Relaxed structures from a DFT study of the reaction Ru(cymene)(chd)* → Ru(cymene)* + chd* on Ru(0001) precovered with 5.0 H per nm²

They can include metastable forms and reference structures, such as a clean host or a free molecule. Learned potentials proposed many of the starting structures, and made any amorphous part.

A slab (H8Ru100), relaxed in rev-vdW-DF2 with the first 50 atoms held:
108
Lattice="13.5531 0 0 -6.7765 11.7373 0 0 0 27.5" pbc="T T F"
Ru 0 1.565 6
Ru 2.711 1.565 6
Ru 5.421 1.565 6
Ru 8.132 1.565 6
Ru 10.842 1.565 6
Ru -1.355 3.912 6
Ru 1.355 3.912 6
Ru 4.066 3.912 6
Ru 6.777 3.912 6
Ru 9.487 3.912 6
Ru -2.711 6.26 6
Ru 0 6.26 6
Ru 2.711 6.26 6
Ru 5.421 6.26 6
Ru 8.132 6.26 6
Ru -4.066 8.607 6
Ru -1.355 8.607 6
Ru 1.355 8.607 6
Ru 4.066 8.607 6
Ru 6.776 8.607 6
Ru -5.421 10.955 6
Ru -2.711 10.955 6
Ru 0 10.955 6
Ru 2.711 10.955 6
Ru 5.421 10.955 6
Ru 1.355 0.782 8.138
Ru 4.066 0.782 8.138
Ru 6.777 0.782 8.138
Ru 9.487 0.782 8.138
Ru 12.198 0.782 8.138
Ru 0 3.13 8.138
Ru 2.711 3.13 8.138
Ru 5.421 3.13 8.138
Ru 8.132 3.13 8.138
Ru 10.843 3.13 8.138
Ru -1.355 5.477 8.138
Ru 1.355 5.477 8.138
Ru 4.066 5.477 8.138
Ru 6.777 5.477 8.138
Ru 9.487 5.477 8.138
Ru -2.711 7.825 8.138
Ru 0 7.825 8.138
Ru 2.711 7.825 8.138
Ru 5.421 7.825 8.138
Ru 8.132 7.825 8.138
Ru -4.066 10.172 8.138
Ru -1.355 10.172 8.138
Ru 1.355 10.172 8.138
Ru 4.066 10.172 8.138
Ru 6.777 10.172 8.138
Ru 0.006 1.569 10.266
Ru 2.712 1.565 10.273
Ru 5.422 1.567 10.274
Ru 8.132 1.564 10.265
Ru 10.845 1.565 10.28
Ru -1.352 3.908 10.258
Ru 1.354 3.908 10.267
Ru 4.068 3.908 10.266
Ru 6.775 3.911 10.263
Ru 9.489 3.912 10.278
Ru -2.707 6.262 10.268
Ru 0.002 6.256 10.279
Ru 2.71 6.258 10.282
Ru 5.419 6.263 10.274
Ru 8.134 6.257 10.27
Ru -4.067 8.612 10.261
Ru -1.361 8.607 10.27
Ru 1.354 8.609 10.265
Ru 4.066 8.603 10.254
Ru 6.781 8.608 10.271
Ru 2.713 10.949 10.27
Ru -5.42 10.956 10.278
Ru -2.705 10.957 10.263
Ru 0 10.955 10.273
Ru 5.418 10.955 10.271
Ru 1.36 0.792 12.334
Ru 4.068 0.782 12.333
Ru 6.766 0.775 12.334
Ru -0.003 3.133 12.332
Ru 2.712 3.132 12.331
Ru 5.412 3.126 12.333
Ru -2.724 7.823 12.348
Ru -4.049 10.19 12.35
Ru -1.347 10.182 12.332
Ru 1.337 10.183 12.336
Ru 4.07 10.164 12.349
Ru 9.479 0.768 12.373
Ru 12.231 0.782 12.353
Ru 8.123 3.121 12.371
Ru 10.87 3.145 12.355
Ru 1.36 5.439 12.358
Ru 4.069 5.439 12.356
Ru -1.371 5.451 12.352
Ru 6.774 5.461 12.371
Ru 9.513 5.485 12.355
Ru -0.001 7.84 12.373
Ru 2.707 7.84 12.373
Ru 5.412 7.836 12.371
Ru 8.153 7.827 12.374
Ru 6.772 10.192 12.353
H 9.465 2.327 13.417
H 8.112 4.68 13.425
H 6.776 7.046 13.409
H -1.371 7.055 13.415
H 1.354 7.066 13.418
H 4.061 7.068 13.419
H -5.392 9.405 13.421
H 4.07 11.712 13.419
